Relaxed structures from a DFT study of these cases:
- tris(dimethylamino)(methyl)silane adsorbed on amorphous Al2O3 with 7.2 OH per nm²
- the reaction O-H* + SiMe(NMe2)3 → O-SiMe(NMe2)2* + HNMe2 (SiMe(NMe2)3 = tris(dimethylamino)(methyl)silane) on amorphous Al2O3 with 7.2 OH per nm²
- the reaction SiMe(NMe2)3 → SiMe(NMe2)2* + NMe2* (SiMe(NMe2)3 = tris(dimethylamino)(methyl)silane) on amorphous Al2O3 with 7.2 OH per nm²

They can include metastable forms and reference structures, such as a clean host or a free molecule. Learned potentials proposed many of the starting structures, and made any amorphous part.

A slab (Al36C5H28N2O61Si), relaxed in r2SCAN+rVV10 with the first 52 atoms held:
133
Lattice="10.3634 0 0 -0.0736 10.699 0 0 0 32.5" pbc="T T F"
H 0.559 4.656 6
H 9.607 0.713 6.199
H 5.632 10.403 6.731
O 0.467 5.129 6.829
O 9.748 10.666 6.761
H 9.216 6.821 7.071
O 5.081 10.394 7.52
H 5.85 3.325 7.611
H 1.074 0.032 7.696
O 8.667 6.339 7.703
O 9.895 2.857 7.856
O 7.309 9.059 7.923
O 7.394 1.112 8.008
O 5.21 2.731 8.013
O 2.407 3.369 8.13
Al 9.449 4.684 8.081
Al 1.776 5.05 8.104
O 2.843 6.349 8.106
Al 8.641 10.293 8.097
O 1.708 0.529 8.281
Al 1.059 2.227 8.485
Al 5.694 1.061 8.626
O 7.882 4.029 8.639
O 9.609 8.793 8.656
Al 8.473 2.212 8.85
Al 5.698 9.097 8.78
Al 8.071 7.672 8.858
O 3.776 9.044 9.201
Al 3.864 3.176 9.336
O 0.419 4.942 9.326
O 9.387 0.712 9.424
Al 3.141 7.388 9.432
O 4.031 1.361 9.509
O 6.329 7.542 9.528
Al 2.936 10.63 9.5
O 5.972 10.427 9.972
Al 6.879 4.149 10.114
O 0.801 2.328 10.245
O 5.134 4.168 10.174
Al 10.305 8.272 10.16
O 1.593 7.613 10.329
O 9.011 7.104 10.36
O 7.605 2.534 10.503
O 2.728 4.054 10.619
Al 0.226 0.58 10.739
O 4.096 6.629 10.674
Al 0.954 4.024 10.781
O 1.936 10.629 10.955
O 7.274 5.504 11.122
Al 5.875 6.843 11.183
O 9.971 9.604 11.252
Al 4.009 4.947 11.604
Al 5.905 10.108 11.643
Al 8.884 5.958 11.733
O 10.06 4.577 11.968
Al 8.024 1.814 12.087
Al 1.974 7.264 12.091
O 9.756 1.35 12.172
O 6.389 8.432 12.202
O 4.41 10.509 12.512
O 6.91 0.529 12.597
O 2.47 5.646 12.574
O 5.226 5.97 12.615
O 4.511 3.542 12.732
O 0.248 7.416 12.662
Al 2.569 10.386 12.685
Al 10.109 9.122 12.897
O 2.717 8.53 13.081
O 7.629 3.116 13.171
O 2.325 1.431 13.301
O 0.884 10.243 13.522
Al 0.44 1.249 13.641
O 8.6 5.955 13.572
Al 6.003 3.316 13.735
Al 3.507 2.585 13.822
Al 9.68 4.417 13.828
Al 7.07 8.453 13.887
O 8.821 8.642 13.981
Al 5.394 0.212 14.052
O 0.334 2.959 14.293
Al 2.267 5.356 14.318
Al 5.105 6.128 14.313
O 5.081 1.893 14.481
Al 9.928 7.067 14.51
H 1.262 3.275 14.646
O 0.557 5.56 14.586
O 9.409 0.984 14.772
O 2.658 3.746 14.795
O 6.461 7.12 14.839
O 6.67 9.945 14.827
O 5.978 4.669 14.873
O 3.471 6.58 14.881
O 3.918 9.976 14.914
Al 2.819 8.344 14.968
O 0.931 8.113 15.226
O 8.668 4.114 15.348
Al 7.547 5.55 15.269
Al 8.204 10.595 15.542
Al 9.176 2.478 15.781
H 0.546 8.811 15.793
H 3.89 10.096 15.878
O 8.842 6.792 16.006
O 7.654 1.464 16.287
O 9.259 9.763 16.627
O 3.1 8.614 16.715
H 7.016 1.631 16.977
H 5.543 6.953 17.104
O 10.154 2.579 17.205
H 6.58 8.69 17.223
H 5.022 5.286 17.333
N 7.107 5.511 17.336
H 2.6 8.074 17.327
H 8.988 9.093 17.267
H 6.437 3.545 17.521
H 0.07 1.751 17.597
C 5.756 6.034 17.641
Si 8.546 6.563 17.6
H 10.217 4.804 17.824
H 8.179 3.744 17.871
C 7.192 4.187 17.982
C 6.948 8.812 18.243
C 9.955 5.693 18.405
H 0.464 6.354 18.409
H 7.224 9.864 18.378
N 8.118 7.973 18.494
H 5.64 6.213 18.715
H 6.127 8.587 18.934
H 6.964 4.268 19.051
H 9.762 5.377 19.432
C 8.721 8.291 19.783
H 9.04 9.34 19.798
H 9.592 7.671 19.975
H 8.006 8.145 20.603
